Relaxed point defects in SrCd3O4 (C2/m)

Each is one defect in a periodic cell, named by the atoms that it adds and removes. Nearby atoms may have rearranged, and its site needn't be the most stable one. Unless it was free, the lattice is the bulk crystal's, which may come from another functional.

One O vacancy (Cd27O35Sr9, charge +1, atomic moments summing to 0.6 μB), loosely relaxed in r2SCAN:
71
Lattice="-6.6038 -5.1345 5.7998 6.6038 -5.1345 -5.7998 10.1946 0 5.8384" pbc="T T T"
O 4.627 -5.136 -2.276
Cd 3.037 -6.849 -1.475
Cd 3.034 -3.415 -1.476
Cd 8.649 -5.133 -1.447
O 7.219 -6.832 -0.812
O 1.645 -5.13 -0.768
O 7.221 -3.43 -0.814
O 1.629 -8.564 -0.71
O 12.834 -5.132 -0.734
O 1.629 -1.698 -0.712
Sr 5.61 -5.132 0.003
O 3.997 -6.841 0.776
O 9.567 -5.135 0.775
O 3.997 -3.429 0.779
Cd 2.588 -8.503 1.471
Cd 8.163 -6.846 1.509
Cd 2.569 -5.134 1.481
Cd 13.755 -5.134 1.51
Cd 8.163 -3.422 1.51
Cd 2.589 -1.764 1.47
O 6.619 -8.551 2.269
O 1.023 -6.857 2.253
O 12.22 -6.852 2.284
O 6.647 -5.131 2.255
O 1.025 -3.4 2.254
O 12.218 -3.414 2.282
O 6.618 -1.713 2.268
Cd 10.695 -8.553 2.926
Cd -0.542 -8.503 2.912
Cd 5.114 -6.834 2.92
Cd -0.504 -5.134 2.908
Cd 10.698 -5.133 2.925
Cd 5.114 -3.433 2.92
Cd -0.545 -1.766 2.915
Cd 5.095 0.001 2.918
O 3.545 -8.585 3.561
O 9.185 -6.853 3.585
O -2.044 -6.842 3.57
O 3.59 -5.136 3.558
O -2.043 -3.434 3.571
O 9.185 -3.415 3.586
O 3.545 -1.686 3.563
Cd 2.044 -6.841 4.339
Cd -3.565 -5.132 4.334
Cd 2.043 -3.423 4.339
Cd 7.633 -1.714 4.35
Cd 7.634 -8.552 4.35
Cd 7.642 -5.133 4.353
O 0.621 -5.132 5.036
O 6.223 -6.844 5.058
O 6.222 -3.421 5.056
Sr 4.597 -8.555 5.821
Sr -0.994 -6.841 5.816
Sr 10.192 -6.84 5.834
Sr 4.592 -5.134 5.827
Sr -0.991 -3.427 5.819
Sr 10.192 -3.426 5.835
Sr 4.597 -1.711 5.822
O 8.597 -8.562 6.631
O 2.96 -6.85 6.585
O -2.651 -5.134 6.604
O 8.564 -5.134 6.616
O 2.96 -3.421 6.584
O 8.595 -1.707 6.63
Cd 7.143 -6.84 7.31
Cd 1.556 -5.134 7.304
Cd 7.143 -3.428 7.31
O 5.593 -5.131 8.094
Cd 4.091 -6.848 8.725
O 2.578 -5.135 9.401
Sr 3.572 -5.133 11.612

One interstitial O atom (Cd27O37Sr9, charge -2), loosely relaxed in r2SCAN:
73
Lattice="-6.6038 -5.1345 5.7998 6.6038 -5.1345 -5.7998 10.1946 0 5.8384" pbc="T T T"
O 7.676 -5.211 -3.613
Cd 6.099 -6.845 -2.892
O 4.568 -5.196 -2.264
Cd 3.049 -6.842 -1.465
Cd 8.613 -5.152 -1.484
Cd 3.001 -3.422 -1.53
O 7.232 -3.422 -1.116
O 7.22 -6.854 -0.788
O 1.556 -5.173 -0.847
O 1.556 -1.671 -0.848
O 1.635 -8.555 -0.74
O 12.853 -5.088 -0.591
Sr 5.603 -8.556 0.016
Sr 11.215 -6.832 0.021
Sr 0.032 -3.423 -0.011
Sr 5.619 -5.122 0.067
Sr 11.198 -3.421 0.052
Sr 5.617 -1.718 0.062
O 3.674 -3.426 0.568
O 3.944 -6.866 0.751
O 9.602 -5.143 0.791
O 6.235 -3.416 1.359
Cd 2.523 -8.557 1.47
Cd 8.184 -6.915 1.5
Cd 2.55 -5.134 1.462
Cd 13.756 -5.143 1.523
Cd 8.27 -3.428 1.549
Cd 2.55 -1.714 1.462
O 6.607 -8.554 2.245
O 1.071 -6.765 2.188
O 12.231 -6.875 2.269
O 0.967 -3.419 2.262
O 12.192 -3.42 2.291
O 6.683 -5.648 2.446
O 6.681 -1.188 2.451
Cd 5.039 -10.191 2.925
Cd -0.544 -8.558 2.856
Cd 5.039 -6.92 2.925
Cd 10.69 -5.166 2.937
Cd -0.505 -5.134 2.907
Cd 5.068 -3.425 3.033
O -2.036 -6.787 3.534
O 3.58 -8.556 3.579
O 9.239 -6.922 3.601
O 3.553 -5.122 3.587
O -2.03 -3.425 3.552
O 9.184 -3.426 3.611
O 3.551 -1.722 3.588
Cd 7.611 -8.558 4.307
Cd 2.01 -6.828 4.315
Cd -3.555 -5.137 4.334
Cd 2.025 -3.421 4.322
Cd 7.637 -5.171 4.36
Cd 7.637 -1.674 4.359
O 0.619 -5.122 5.011
O 6.214 -3.423 5.074
O 6.249 -6.886 5.207
Sr 10.188 -10.265 5.833
Sr 10.188 -6.85 5.834
Sr 4.609 -5.149 5.823
O 3.002 -3.423 6.548
O 2.996 -6.839 6.591
O -2.66 -5.116 6.551
O 8.576 -5.124 6.565
O 8.575 -1.725 6.565
O 8.614 -8.559 6.674
Cd 7.151 -6.838 7.322
Cd 1.581 -5.068 7.3
Cd 7.168 -3.423 7.306
O 5.626 -5.1 8.069
Cd 4.085 -6.816 8.737
Cd 4.135 -3.424 8.748
O 2.637 -5.066 9.401

One interstitial O atom (Cd27O37Sr9, charge -1, atomic moments summing to 0.9 μB), loosely relaxed in r2SCAN:
73
Lattice="-6.6038 -5.1345 5.7998 6.6038 -5.1345 -5.7998 10.1946 0 5.8384" pbc="T T T"
O 7.642 -5.17 -3.601
Cd 6.083 -6.837 -2.888
O 4.574 -5.16 -2.232
Cd 3.056 -6.839 -1.463
Cd 8.604 -5.143 -1.488
Cd 3.027 -3.423 -1.488
O 7.223 -3.421 -0.982
O 1.62 -8.556 -0.757
O 7.193 -6.837 -0.783
O 1.573 -5.153 -0.814
O 1.573 -1.691 -0.815
O 12.866 -5.122 -0.666
Sr 5.592 -8.555 0.028
Sr 5.625 -5.074 0.098
Sr 5.62 -1.761 0.089
O 3.943 -6.849 0.745
O 3.767 -3.425 0.669
O 9.644 -5.156 0.767
Cd 2.519 -8.557 1.456
Cd 8.203 -6.922 1.472
Cd 2.517 -5.148 1.451
Cd 13.77 -5.146 1.518
Cd 8.431 -3.428 1.456
Cd 2.518 -1.699 1.452
O 6.378 -3.399 1.718
O 1.037 -6.806 2.199
O 6.612 -8.561 2.27
O 12.238 -6.865 2.275
O 6.645 -5.62 2.302
O 0.984 -3.419 2.26
O 12.208 -3.421 2.288
O 6.646 -1.219 2.3
Cd 5.028 -10.19 2.918
Cd -0.527 -8.558 2.881
Cd 5.032 -6.925 2.917
Cd 10.721 -5.162 2.948
Cd -0.521 -5.141 2.91
Cd 4.84 -3.43 3.09
O 3.563 -8.555 3.576
O 9.226 -6.89 3.572
O -2.031 -6.822 3.564
O 3.517 -5.17 3.596
O -2.03 -3.425 3.558
O 9.176 -3.427 3.602
O 3.521 -1.677 3.597
Cd 7.639 -8.557 4.316
Cd 2 -6.837 4.312
Cd -3.549 -5.14 4.336
Cd 7.614 -5.14 4.28
Cd 1.97 -3.42 4.335
Cd 7.614 -1.707 4.28
O 0.591 -5.138 5.016
O 6.213 -3.422 5.034
O 6.262 -6.855 5.137
Sr 4.656 -8.556 5.816
Sr 10.169 -6.842 5.825
Sr 4.632 -5.144 5.83
Sr 10.192 -3.424 5.835
Sr 4.634 -1.704 5.828
Sr 10.17 -0.003 5.824
O -2.663 -5.132 6.545
O 3.004 -3.423 6.524
O 8.59 -8.56 6.644
O 3.039 -6.828 6.57
O 8.564 -5.127 6.58
O 8.564 -1.722 6.581
Cd 7.165 -6.837 7.318
Cd 1.603 -5.06 7.269
Cd 7.17 -3.424 7.303
O 5.631 -5.108 8.075
Cd 4.118 -6.82 8.746
Cd 4.137 -3.423 8.75
O 2.62 -5.101 9.372

One interstitial Sr atom (Cd27O36Sr10, charge +2), loosely relaxed in r2SCAN:
73
Lattice="-6.6038 -5.1345 5.7998 6.6038 -5.1345 -5.7998 10.1946 0 5.8384" pbc="T T T"
O 7.606 -5.161 -3.587
Cd 6.122 -3.475 -2.942
O 4.601 -5.155 -2.291
Cd 8.595 -5.183 -1.506
Cd 3.006 -3.48 -1.537
Cd 3.128 -6.648 -1.355
O 7.106 -6.884 -0.819
O 1.6 -5.156 -0.77
O 12.728 -5.237 -0.802
O 7.219 -3.469 -0.771
O 1.608 -1.766 -0.773
O 1.685 -8.585 -0.676
Sr 5.556 -5.123 -0.01
Sr 11.113 -3.5 0.003
Sr 5.537 -1.854 -0.03
O 9.488 -5.205 0.74
O 3.866 -3.483 0.727
O 3.961 -6.858 0.771
Cd 7.944 -6.734 1.341
Cd 2.547 -8.603 1.486
Cd 2.493 -5.173 1.498
Cd 13.754 -5.157 1.473
Cd 8.102 -3.496 1.47
Cd 2.49 -1.78 1.496
O 1.005 -6.913 2.208
O 6.521 -5.131 2.241
O 12.186 -3.504 2.235
O 0.922 -3.444 2.224
O 6.634 -8.476 2.258
O 12.204 -6.679 2.252
O 6.436 -1.864 2.28
Cd 9.606 -8.487 2.813
Cd -0.538 -5.207 2.845
Cd 5.031 -6.883 2.902
Cd 10.652 -5.104 2.889
Cd 4.967 -3.491 2.893
Cd 10.64 -1.809 2.897
Cd -0.525 -1.727 2.852
Cd 4.978 -0.093 2.91
O 3.566 -8.628 3.525
O -2.03 -6.982 3.507
O -2.263 -3.479 3.461
O 9.101 -6.611 3.582
O 3.504 -5.176 3.573
O 9.1 -3.409 3.557
O 3.475 -1.784 3.574
Cd 2.003 -6.91 4.279
Cd 7.538 -5.156 4.299
Cd 1.939 -3.468 4.28
Cd 7.562 -1.775 4.306
Cd -3.442 -5.44 4.449
Cd 7.361 -8.617 4.467
O 0.446 -5.192 4.895
O 6.132 -6.867 5.05
O 6.194 -3.478 5.113
Sr -1.117 -3.451 5.734
Sr 10.194 -6.893 5.793
Sr 4.552 -5.19 5.818
Sr 10.237 -3.465 5.767
Sr 4.53 -1.771 5.813
O 8.521 -8.606 6.481
O 2.94 -6.953 6.507
O 2.878 -3.462 6.463
O 8.618 -1.691 6.543
O -2.615 -5.22 6.576
O 8.626 -5.23 6.579
Cd 7.439 -3.456 6.99
Sr 1.33 -5.313 7.176
Cd 7.151 -6.934 7.261
O 5.603 -5.458 8.053
Cd 5.568 -3.51 8.831
O 2.497 -5.276 9.385
Sr 3.604 -5.159 11.583

One interstitial Cd atom (Cd28O36Sr9, charge +2), loosely relaxed in r2SCAN:
73
Lattice="-6.6038 -5.1345 5.7998 6.6038 -5.1345 -5.7998 10.1946 0 5.8384" pbc="T T T"
O 7.622 -5.15 -3.569
Cd 6.092 -3.45 -2.914
O 4.609 -5.178 -2.26
Cd 3.033 -6.846 -1.496
Cd 8.624 -5.142 -1.498
Cd 3.17 -3.598 -1.345
O 7.24 -6.842 -0.756
O 7.132 -3.445 -0.797
O 1.646 -8.555 -0.741
O 1.646 -5.138 -0.741
O 12.716 -5.082 -0.729
O 1.698 -1.715 -0.638
Sr 5.572 -8.491 0.008
Sr 0.052 -6.848 -0.033
Sr 5.564 -5.2 0.005
Sr 5.577 -1.714 0.014
Sr 11.087 -6.845 0.053
Sr 11.134 -3.409 0.054
O 3.908 -6.849 0.776
O 9.505 -5.14 0.755
O 4.015 -3.444 0.812
Cd 7.97 -3.628 1.343
Cd 2.524 -8.551 1.511
Cd 8.116 -6.847 1.515
Cd 13.77 -5.154 1.516
Cd 2.524 -5.142 1.509
Cd 2.577 -1.713 1.511
O 1.015 -3.412 2.233
O 6.537 -8.513 2.277
O 0.934 -6.848 2.269
O 12.208 -6.837 2.263
O 6.536 -5.18 2.276
O 12.238 -3.626 2.277
O 6.795 -1.713 2.3
Cd 9.31 -1.724 2.792
Cd 5.055 -10.241 2.932
Cd 10.673 -8.496 2.928
Cd 5.006 -6.848 2.927
Cd 10.681 -5.192 2.926
Cd -0.516 -5.114 2.887
Cd 5.056 -3.451 2.93
Cd -0.463 -1.712 2.894
O -2.228 -6.837 3.53
O -1.994 -3.376 3.542
O 3.617 -1.712 3.547
O 3.526 -8.548 3.586
O 9.139 -6.853 3.587
O 3.527 -5.147 3.585
O 9.122 -3.665 3.579
Cd 7.578 -8.535 4.345
Cd 1.97 -6.846 4.305
Cd 7.576 -5.16 4.348
Cd 2.018 -3.416 4.303
Cd -3.427 -4.95 4.462
Cd 7.32 -1.705 4.584
O 0.528 -5.112 5.004
O 6.206 -6.844 5.14
O 6.113 -3.468 5.068
Sr 10.206 -3.42 5.807
Sr 4.529 -5.147 5.851
O 2.847 -6.847 6.452
O 8.536 -1.714 6.518
O 8.624 -8.606 6.589
O -2.587 -5.116 6.613
O 8.619 -5.099 6.588
O 2.899 -3.42 6.551
Cd 7.4 -6.857 7.106
Cd 1.371 -4.938 7.149
Cd 7.172 -3.403 7.314
O 5.627 -4.899 8.07
Cd 5.33 -6.827 8.855
O 2.518 -4.913 9.376
Sr 3.604 -5.144 11.603

One interstitial Cd atom (Cd28O36Sr9, charge +1, atomic moments summing to 0.7 μB), loosely relaxed in r2SCAN:
73
Lattice="-6.6038 -5.1345 5.7998 6.6038 -5.1345 -5.7998 10.1946 0 5.8384" pbc="T T T"
O 7.617 -5.143 -3.57
Cd 6.087 -3.449 -2.916
O 4.613 -5.189 -2.248
Cd 3.029 -6.846 -1.5
Cd 8.625 -5.139 -1.497
Cd 3.169 -3.594 -1.352
O 7.24 -6.844 -0.762
O 7.119 -3.452 -0.8
O 1.654 -8.553 -0.723
O 1.655 -5.138 -0.722
O 12.705 -5.092 -0.742
O 1.746 -1.713 -0.582
Sr 5.572 -8.486 0.008
Sr 0.048 -6.847 -0.038
Sr 5.568 -5.208 0.007
Sr 5.578 -1.71 0.012
Sr 11.097 -6.847 0.054
Sr 11.132 -3.411 0.077
O 9.499 -5.145 0.737
O 3.907 -6.849 0.781
O 4.03 -3.451 0.817
Cd 7.974 -3.623 1.354
Cd 2.524 -8.555 1.511
Cd 8.118 -6.847 1.52
Cd 13.78 -5.164 1.513
Cd 2.525 -5.137 1.51
Cd 2.586 -1.712 1.524
O 1.013 -3.417 2.23
O 6.531 -8.501 2.266
O 0.94 -6.847 2.262
O 12.2 -6.837 2.268
O 6.531 -5.189 2.266
O 12.281 -3.664 2.273
O 6.774 -1.711 2.284
Cd 9.349 -1.721 2.767
Cd 5.063 -10.242 2.935
Cd 10.672 -8.51 2.929
Cd 5.003 -6.847 2.93
Cd 10.68 -5.181 2.928
Cd -0.52 -5.113 2.884
Cd 5.064 -3.449 2.935
Cd -0.461 -1.712 2.889
O -2.211 -6.843 3.542
O 3.53 -8.553 3.587
O 9.146 -6.854 3.585
O 3.531 -5.142 3.586
O 9.078 -3.698 3.581
O -1.991 -3.368 3.552
O 3.608 -1.712 3.551
Cd 7.564 -8.524 4.348
Cd 1.958 -6.845 4.289
Cd 2.02 -3.419 4.304
Cd 7.564 -5.168 4.352
Cd -3.431 -4.958 4.452
Cd 7.348 -1.706 4.561
O 0.516 -5.103 5
O 6.191 -6.845 5.132
O 6.104 -3.458 5.057
Sr 10.209 -3.413 5.78
Sr 4.528 -5.143 5.875
O 2.8 -6.847 6.392
O 2.892 -3.416 6.536
O 8.548 -1.714 6.529
O 8.636 -8.597 6.602
O -2.575 -5.108 6.617
O 8.632 -5.106 6.602
Cd 7.374 -6.855 7.125
Cd 1.372 -4.941 7.158
Cd 7.177 -3.395 7.309
O 5.666 -4.873 8.073
Cd 5.297 -6.836 8.883
O 2.467 -4.877 9.381
Sr 3.606 -5.149 11.577

O in place of one Sr atom (Cd27O37Sr8, charge +2), loosely relaxed in r2SCAN:
72
Lattice="-6.6038 -5.1345 5.7998 6.6038 -5.1345 -5.7998 10.1946 0 5.8384" pbc="T T T"
O 7.733 -5.156 -3.42
Cd 6.156 -3.529 -2.991
O 4.642 -5.18 -2.278
Cd 3.084 -6.826 -1.503
Cd 3.124 -3.531 -1.534
Cd 8.684 -5.13 -1.383
O 1.739 -8.51 -0.852
O 1.622 -5.143 -0.791
O 7.198 -3.436 -0.768
O 7.256 -6.87 -0.708
O 12.873 -5.17 -0.707
O 1.041 -1.291 -0.502
Sr -0.001 -7.033 -0.001
Sr 5.607 -5.149 0.033
Sr 0.006 -3.536 -0.001
Sr 11.232 -3.436 0.05
Sr 5.581 -1.735 -0.016
O 3.872 -3.412 0.658
O 3.961 -6.867 0.794
O 9.583 -5.146 0.814
Cd 2.518 -8.623 1.455
Cd 8.164 -6.884 1.519
Cd 2.548 -5.159 1.474
Cd 13.814 -5.115 1.474
Cd 8.135 -3.448 1.488
Cd 2.548 -1.693 1.56
O 12.396 -6.78 2.212
O 1.062 -3.415 2.239
O 6.572 -1.752 2.246
O 6.603 -8.577 2.265
O 0.979 -6.861 2.267
O 6.605 -5.121 2.29
O 12.115 -3.347 2.403
Cd 5.099 -6.875 2.92
Cd -0.505 -5.162 2.896
Cd 10.702 -5.161 2.94
Cd 5.096 -3.438 2.912
Cd -0.368 -1.686 2.936
Cd 10.565 -1.691 2.899
Cd 5.096 -0.011 2.92
O -1.927 -3.362 3.432
O 3.591 -5.128 3.547
O 3.59 -8.582 3.576
O 9.222 -6.884 3.569
O -2.214 -6.769 3.633
O 9.136 -3.414 3.605
O 3.638 -1.755 3.588
Cd 2.032 -6.886 4.318
Cd 2.061 -3.446 4.349
Cd 7.641 -1.697 4.28
Cd 7.677 -8.616 4.385
Cd 7.647 -5.161 4.361
Cd -3.61 -5.101 4.366
O 6.232 -6.862 5.049
O 0.617 -5.147 5.043
O 6.327 -3.406 5.182
Sr 4.59 -5.145 5.802
Sr -1.033 -3.432 5.788
O 10.169 -0.481 5.815
Sr 4.61 -1.733 5.856
O 9.14 -1.312 6.365
O 2.942 -6.865 6.54
O -2.666 -5.166 6.548
O 8.573 -5.143 6.623
O 2.994 -3.442 6.606
O 8.442 -8.491 6.704
Cd 1.511 -5.134 7.222
Cd 7.104 -6.823 7.349
Cd 7.075 -3.525 7.365
O 5.553 -5.172 8.113
Cd 4.05 -3.527 8.831
O 2.466 -5.162 9.254

O in place of one Sr atom (Cd27O37Sr8, charge -4), loosely relaxed in r2SCAN:
72
Lattice="-6.6038 -5.1345 5.7998 6.6038 -5.1345 -5.7998 10.1946 0 5.8384" pbc="T T T"
O 7.883 -4.645 -3.235
O 4.593 -5.194 -2.267
Cd 3.072 -3.515 -1.633
Cd 3.019 -6.873 -1.548
Cd 8.701 -5.128 -1.353
O 12.698 -5.095 -0.897
O 2.004 -1.825 -0.877
O 1.576 -8.629 -0.82
O 7.217 -6.88 -0.786
O 1.619 -5.156 -0.828
O 7.192 -3.412 -0.603
Sr 5.609 -5.149 -0.026
Sr 5.523 -1.724 -0.048
Sr 11.179 -3.382 0.089
O 3.954 -6.856 0.654
O 9.608 -5.182 0.727
O 4.041 -3.467 0.822
O 0.346 -1.353 1.116
Cd 2.599 -8.506 1.444
Cd 13.856 -5.212 1.39
Cd 2.549 -5.134 1.426
Cd 2.479 -1.634 1.423
Cd 8.177 -6.874 1.484
Cd 8.181 -3.391 1.479
O 12.424 -3.659 2.111
O 6.656 -8.547 2.184
O 1.056 -6.797 2.175
O 6.611 -5.262 2.206
O 6.604 -1.671 2.183
O 12.111 -6.882 2.29
O 1.041 -3.668 2.276
Cd -0.473 -8.587 2.798
Cd -0.495 -5.166 2.83
Cd 5.045 -10.244 2.875
Cd 5.121 -6.831 2.899
Cd 10.707 -5.11 2.902
Cd 5.042 -3.454 2.854
Cd -0.477 -1.758 2.962
O -1.898 -6.905 3.415
O 9.174 -6.872 3.543
O 3.575 -5.187 3.549
O 9.073 -3.609 3.512
O -2.048 -3.421 3.546
O 3.524 -1.731 3.531
O 3.729 -8.438 3.567
Cd -3.627 -5.175 4.224
Cd 7.619 -1.724 4.161
Cd 7.599 -8.559 4.317
Cd 1.992 -6.899 4.262
Cd 7.628 -5.148 4.329
Cd 2.052 -3.478 4.286
O 6.059 -3.523 4.846
O 0.57 -5.149 5.035
O 6.258 -6.858 5.109
Sr 10.228 -3.25 5.693
Sr 10.207 -6.857 5.78
Sr 4.551 -5.208 5.842
Sr -1.002 -3.444 5.778
Sr 4.681 -1.745 5.771
O 8.084 -1.855 6.257
O 2.856 -6.849 6.385
O 8.663 -8.63 6.505
O 8.612 -5.166 6.535
O 2.976 -3.436 6.517
O -2.582 -5.112 6.578
Cd 1.572 -5.177 7.249
Cd 7.12 -6.884 7.292
Cd 7.156 -3.499 7.254
O 5.735 -5.025 7.952
Cd 4.079 -3.48 8.673
O 2.488 -4.993 9.393
Cd 3.553 -5.055 11.347

O in place of one Sr atom (Cd27O37Sr8, charge +1, atomic moments summing to 0.9 μB), loosely relaxed in r2SCAN:
72
Lattice="-6.6038 -5.1345 5.7998 6.6038 -5.1345 -5.7998 10.1946 0 5.8384" pbc="T T T"
O 7.721 -5.17 -3.436
Cd 6.157 -3.531 -2.997
Cd 6.242 -6.82 -2.841
O 4.641 -5.178 -2.278
Cd 3.079 -6.834 -1.503
Cd 3.127 -3.534 -1.538
Cd 8.679 -5.126 -1.384
O 1.729 -8.515 -0.845
O 1.618 -5.143 -0.787
O 7.192 -3.437 -0.764
O 7.25 -6.866 -0.693
O 12.856 -5.168 -0.709
O 1.022 -1.283 -0.5
Sr 0 -7.042 0
Sr 5.601 -5.153 0.027
Sr 0.001 -3.554 -0.001
Sr 11.23 -3.424 0.047
O 3.866 -3.405 0.661
O 3.966 -6.863 0.784
O 9.597 -5.144 0.821
Cd 2.511 -8.617 1.458
Cd 8.164 -6.885 1.523
Cd 2.553 -5.168 1.484
Cd 13.811 -5.102 1.477
Cd 8.148 -3.443 1.487
Cd 2.561 -1.691 1.58
O 12.399 -6.779 2.206
O 1.05 -3.417 2.226
O 6.566 -1.752 2.232
O 6.605 -8.578 2.259
O 0.987 -6.867 2.259
O 6.603 -5.114 2.283
O 12.118 -3.341 2.404
Cd 5.097 -6.879 2.92
Cd -0.51 -5.163 2.901
Cd 10.706 -5.165 2.94
Cd 5.096 -3.436 2.919
Cd 5.098 -0.003 2.918
O -1.927 -3.343 3.436
O 3.592 -8.58 3.583
O 9.207 -6.873 3.58
O -2.206 -6.779 3.635
O 3.59 -5.12 3.556
O 9.146 -3.419 3.612
O 3.634 -1.757 3.605
Cd 2.032 -6.882 4.316
Cd 7.629 -1.694 4.258
Cd 7.681 -8.615 4.383
Cd 7.644 -5.166 4.354
Cd -3.612 -5.099 4.362
Cd 2.05 -3.444 4.351
O 0.602 -5.142 5.018
O 6.232 -6.86 5.055
O 6.33 -3.404 5.176
Sr -1.023 -6.858 5.775
Sr 4.595 -5.152 5.81
Sr -1.034 -3.435 5.793
O 10.184 -0.492 5.82
Sr 4.613 -1.735 5.863
O 9.168 -1.292 6.347
O 2.944 -6.863 6.534
O -2.662 -5.169 6.553
O 8.579 -5.143 6.625
O 3.003 -3.441 6.606
O 8.464 -8.515 6.684
Cd 1.514 -5.128 7.224
Cd 7.116 -6.833 7.342
Cd 7.07 -3.534 7.374
O 5.554 -5.174 8.116
Cd 3.954 -6.822 8.675
Cd 4.041 -3.529 8.833
O 2.475 -5.175 9.278

O in place of one Sr atom (Cd27O37Sr8, charge -1, atomic moments summing to 0.9 μB), loosely relaxed in r2SCAN:
72
Lattice="-6.6038 -5.1345 5.7998 6.6038 -5.1345 -5.7998 10.1946 0 5.8384" pbc="T T T"
O 7.672 -5.146 -3.445
Cd 6.116 -3.489 -3
O 4.583 -5.134 -2.234
Cd 3.052 -6.811 -1.484
Cd 3.104 -3.521 -1.547
Cd 8.635 -5.112 -1.387
O 1.735 -8.496 -0.792
O 7.212 -6.843 -0.718
O 1.595 -5.096 -0.74
O 12.802 -5.126 -0.724
O 7.189 -3.409 -0.732
O 1.922 -1.788 -0.491
Sr 5.572 -8.534 0.015
Sr 5.596 -5.133 0.029
Sr 11.211 -3.423 0.043
Sr 5.561 -1.715 0.009
Sr 11.21 -6.849 0.088
O 3.958 -6.835 0.797
O 9.568 -5.121 0.812
O 3.952 -3.409 0.784
Cd 13.855 -5.166 1.442
Cd 2.489 -8.617 1.453
Cd 8.155 -6.859 1.525
Cd 2.533 -5.123 1.477
Cd 8.113 -3.426 1.508
Cd 2.583 -1.66 1.681
O 6.594 -8.532 2.282
O 0.982 -6.853 2.261
O 12.204 -6.782 2.31
O 6.609 -5.139 2.277
O 1.031 -3.41 2.264
O 6.603 -1.717 2.278
O 12.091 -3.286 2.374
Cd -0.489 -1.662 2.8
Cd 5.115 -10.252 2.948
Cd 5.073 -6.852 2.926
Cd -0.517 -5.137 2.884
Cd 5.109 -3.419 2.941
Cd 10.682 -5.126 2.971
Cd 10.673 -8.63 3.06
O -1.978 -3.414 3.547
O 3.561 -8.555 3.587
O 9.17 -6.869 3.597
O -2.099 -6.825 3.598
O 3.549 -5.129 3.57
O 9.136 -3.437 3.585
O 3.613 -1.713 3.654
Cd 2.012 -6.86 4.313
Cd -3.549 -5.038 4.324
Cd 7.683 -8.595 4.397
Cd 7.636 -5.14 4.374
Cd 2.014 -3.418 4.364
Cd 7.692 -1.663 4.405
O 0.586 -5.134 5.049
O 10.958 -1.105 4.958
O 6.2 -6.841 5.059
O 6.203 -3.421 5.058
Sr 10.188 -6.986 5.842
Sr 4.578 -5.117 5.809
Sr 10.157 -3.332 5.849
O 2.939 -6.849 6.531
O -2.614 -5.133 6.619
O 8.604 -5.145 6.59
O 2.961 -3.419 6.575
O 8.461 -1.804 6.647
O 8.449 -8.498 6.665
Cd 1.481 -5.104 7.239
Cd 7.113 -6.807 7.337
Cd 7.116 -3.451 7.332
O 5.595 -5.115 8.079
Cd 3.905 -6.785 8.596
O 2.463 -5.123 9.252

O in place of one Sr atom (Cd27O37Sr8, charge -3, atomic moments summing to 0.9 μB), relaxed in r2SCAN:
72
Lattice="-6.6038 -5.1345 5.7998 6.6038 -5.1345 -5.7998 10.1946 0 5.8384" pbc="T T T"
O 7.836 -4.633 -3.312
O 4.584 -5.19 -2.272
Cd 3.003 -6.862 -1.551
Cd 3.032 -3.479 -1.628
Cd 8.681 -5.156 -1.386
O 12.717 -5.128 -0.878
O 1.578 -8.631 -0.819
O 7.212 -6.882 -0.81
O 1.61 -5.136 -0.812
O 1.904 -1.789 -0.829
O 7.203 -3.445 -0.689
Sr 5.61 -5.154 -0.032
Sr 11.175 -3.392 0.07
O 3.96 -6.854 0.65
O 9.584 -5.174 0.729
O 4.05 -3.472 0.809
O 0.496 -1.083 1.348
Cd 2.618 -8.511 1.386
Cd 13.835 -5.206 1.391
Cd 2.545 -5.144 1.427
Cd 2.602 -1.725 1.396
Cd 8.168 -6.878 1.487
Cd 8.192 -3.403 1.485
O 12.408 -3.636 2.116
O 6.638 -8.544 2.194
O 1.046 -6.825 2.181
O 6.61 -5.242 2.21
O 1.01 -3.635 2.234
O 6.625 -1.701 2.193
O 12.145 -6.87 2.265
Cd -0.549 -8.573 2.798
Cd -0.506 -5.182 2.822
Cd 5.108 -6.851 2.899
Cd 10.703 -5.1 2.905
Cd 5.081 -3.467 2.871
Cd -0.577 -1.847 2.978
O -1.959 -6.89 3.445
O 3.673 -8.496 3.543
O 9.191 -6.878 3.533
O 3.585 -5.178 3.529
O -2.074 -3.447 3.548
O 3.516 -1.736 3.531
O 9.082 -3.602 3.556
Cd -3.636 -5.187 4.205
Cd 7.638 -1.738 4.206
Cd 7.603 -8.564 4.317
Cd 2 -6.895 4.252
Cd 7.637 -5.156 4.331
Cd 2.038 -3.479 4.271
O 6.097 -3.49 4.899
O 0.576 -5.147 5.009
O 6.243 -6.862 5.081
Sr -1.03 -6.867 5.748
Sr 10.251 -3.221 5.742
Sr 10.197 -6.858 5.778
Sr 4.548 -5.204 5.839
Sr -0.996 -3.457 5.78
Sr 4.634 -1.748 5.775
O 8.274 -1.814 6.324
O 2.847 -6.862 6.369
O 8.659 -8.637 6.499
O 8.612 -5.16 6.541
O 2.955 -3.447 6.516
O -2.563 -5.132 6.585
Cd 7.152 -3.474 7.216
Cd 7.11 -6.872 7.274
Cd 1.581 -5.188 7.257
O 5.732 -5.012 7.941
Cd -1.533 -5.128 8.68
Cd 4.086 -3.477 8.66
O 2.485 -5.004 9.393
Cd 3.55 -5.082 11.308
